Relaxed structures from a DFT study of an adlayer of SiH3 on Mo(111)

They can include metastable forms and reference structures, such as a clean host or a free molecule. Learned potentials proposed many of the starting structures, and made any amorphous part.

A slab (H24Mo84Si8), relaxed in rev-vdW-DF2 with the first 42 atoms held:
116
Lattice="11.7814 0 0 -5.8907 10.203 0 0 0 27.5" pbc="T T F"
Mo 9.257 0.486 6
Mo 1.683 1.943 6
Mo 5.891 3.401 6
Mo -1.683 4.859 6
Mo 2.525 6.316 6
Mo 6.732 7.774 6
Mo -0.841 9.231 6
Mo 6.732 0.972 6.909
Mo -0.841 2.429 6.909
Mo 3.366 3.887 6.909
Mo 7.574 5.344 6.909
Mo 0 6.802 6.909
Mo 4.208 8.26 6.909
Mo -3.366 9.717 6.909
Mo 0 0 7.818
Mo 4.208 1.458 7.818
Mo 8.415 2.915 7.818
Mo 0.842 4.373 7.818
Mo 5.049 5.83 7.818
Mo -2.525 7.288 7.818
Mo 1.683 8.745 7.818
Mo 9.257 0.486 8.727
Mo 1.683 1.943 8.727
Mo 5.891 3.401 8.727
Mo -1.683 4.859 8.727
Mo 2.525 6.316 8.727
Mo 6.732 7.774 8.727
Mo -0.841 9.231 8.727
Mo 6.732 0.972 9.636
Mo -0.841 2.429 9.636
Mo 3.366 3.887 9.636
Mo 7.574 5.344 9.636
Mo 0 6.802 9.636
Mo 4.208 8.26 9.636
Mo -3.366 9.717 9.636
Mo 0 0 10.545
Mo 4.208 1.458 10.545
Mo 8.415 2.915 10.545
Mo 0.842 4.373 10.545
Mo 5.049 5.83 10.545
Mo -2.525 7.288 10.545
Mo 1.683 8.745 10.545
Mo 9.269 0.486 11.466
Mo 1.686 1.942 11.47
Mo 5.889 3.394 11.466
Mo -1.684 4.867 11.466
Mo 2.528 6.316 11.458
Mo 6.736 7.777 11.47
Mo -0.84 9.232 11.471
Mo 6.733 0.97 12.404
Mo -0.839 2.427 12.405
Mo 3.366 3.881 12.404
Mo 7.575 5.345 12.405
Mo -0.001 6.805 12.404
Mo 4.216 8.26 12.404
Mo -3.363 9.716 12.378
Mo 4.188 1.425 13.307
Mo 8.418 2.912 13.272
Mo 0.842 4.375 13.267
Mo 5.052 5.822 13.269
Mo -2.536 7.322 13.308
Mo 1.692 8.746 13.267
Mo -5.85 10.197 13.309
Mo 9.264 0.483 14.147
Mo 5.888 3.395 14.147
Mo -1.685 4.862 14.147
Mo 2.525 6.314 14.139
Mo 1.684 1.933 14.155
Mo 6.741 7.777 14.155
Mo -0.847 9.233 14.155
Mo 6.741 0.97 15.05
Mo -0.843 2.436 15.049
Mo 3.359 3.879 15.047
Mo 0.002 6.814 15.046
Mo 4.22 8.255 15.048
Mo 7.574 5.337 15.05
Mo -3.361 9.717 15.34
Mo 4.207 1.452 16.1
Mo 8.417 2.915 16.069
Mo 0.827 4.404 16.058
Mo 5.029 5.801 16.057
Mo -2.526 7.292 16.098
Mo 1.722 8.742 16.059
Mo -5.882 10.201 16.099
Si 9.264 0.496 16.593
Si 1.657 2.028 16.594
Si 5.9 3.393 16.593
Si -1.692 4.856 16.594
Si 2.526 6.315 16.583
Si 6.675 7.706 16.593
Si -0.751 9.213 16.594
H 10.598 0.237 17.522
H 4.822 0.359 17.488
H 0.651 1.078 17.487
H 8.805 1.782 17.509
H 3.036 1.905 17.487
H 5.007 2.369 17.522
H 7.242 3.145 17.509
H 1.21 3.321 17.511
H 9.207 3.814 17.509
H -0.342 4.618 17.499
H 5.428 4.681 17.498
H 1.607 5.305 17.496
H 3.859 6.023 17.496
H -2.134 6.142 17.522
H 5.781 6.672 17.51
H -3.781 7.307 17.487
H 2.113 7.617 17.497
H -1.543 8.074 17.484
H 0.591 8.955 17.512
H 6.09 8.962 17.486
H 2.494 9.646 17.498
Si -3.361 9.712 18.382
H 2.088 0.794 19.032
H -4.255 8.687 19.032
H -2.028 9.45 19.033
